Relaxed crystal structures

AcIr3B2 (Cmcm), relaxed in r2SCAN:
{"group": "Cmcm", "cell": {"a": 3.902, "b": 25.299, "c": 3.919}, "sites": [["Ac", "4c", 0, 0.6413, 0.25], ["Ir", "4c", 0, 0.0398, 0.25], ["Ir", "4c", 0, 0.4602, 0.25], ["Ir", "4c", 0, 0.2501, 0.25], ["B", "4c", 0, 0.9262, 0.25], ["B", "4c", 0, 0.7843, 0.25]]}

AcIr2B2 (I4/mmm), relaxed in r2SCAN:
{"group": "I4/mmm", "cell": {"a": 3.913, "c": 10.798}, "sites": [["Ac", "2a", 0, 0, 0], ["Ir", "4d", 0, 0.5, 0.25], ["B", "4e", 0, 0, 0.3318]]}

AcIr3B2 (C2/m), relaxed in r2SCAN:
{"group": "C2/m", "cell": {"a": 15.137, "b": 3.847, "c": 7.554, "beta": 117.09}, "sites": [["Ac", "4i", 0.3504, 0, 0.4349], ["Ir", "4i", 0.9013, 0, 0.8101], ["Ir", "4i", 0.5383, 0, 0.8671], ["Ir", "4i", 0.18, 0, 0.941], ["B", "4i", 0.0222, 0, 0.7382], ["B", "4i", 0.6863, 0, 0.0893]]}

LaIr3B2 (C2/m), relaxed in r2SCAN:
{"group": "C2/m", "cell": {"a": 15.098, "b": 3.8, "c": 6.959, "beta": 116.18}, "sites": [["La", "4i", 0.346, 0, 0.4366], ["Ir", "4i", 0.9084, 0, 0.8141], ["Ir", "4i", 0.5385, 0, 0.853], ["Ir", "4i", 0.1787, 0, 0.9251], ["B", "4i", 0.0182, 0, 0.6617], ["B", "4i", 0.6842, 0, 0.0913]]}

YIr3B2 (C2/m), relaxed in r2SCAN:
{"group": "C2/m", "cell": {"a": 14.785, "b": 3.743, "c": 6.812, "beta": 117.27}, "sites": [["Y", "4i", 0.342, 0, 0.4321], ["Ir", "4i", 0.9026, 0, 0.8068], ["Ir", "4i", 0.5365, 0, 0.8515], ["Ir", "4i", 0.1782, 0, 0.9171], ["B", "4i", 0.0173, 0, 0.6502], ["B", "4i", 0.6864, 0, 0.1165]]}

LaRh3B2 (C2/m), relaxed in r2SCAN:
{"group": "C2/m", "cell": {"a": 15.033, "b": 3.753, "c": 6.814, "beta": 115.52}, "sites": [["La", "4i", 0.3469, 0, 0.4397], ["Rh", "4i", 0.9044, 0, 0.8019], ["Rh", "4i", 0.5388, 0, 0.8486], ["Rh", "4i", 0.1786, 0, 0.9254], ["B", "4i", 0.0173, 0, 0.66], ["B", "4i", 0.6816, 0, 0.088]]}
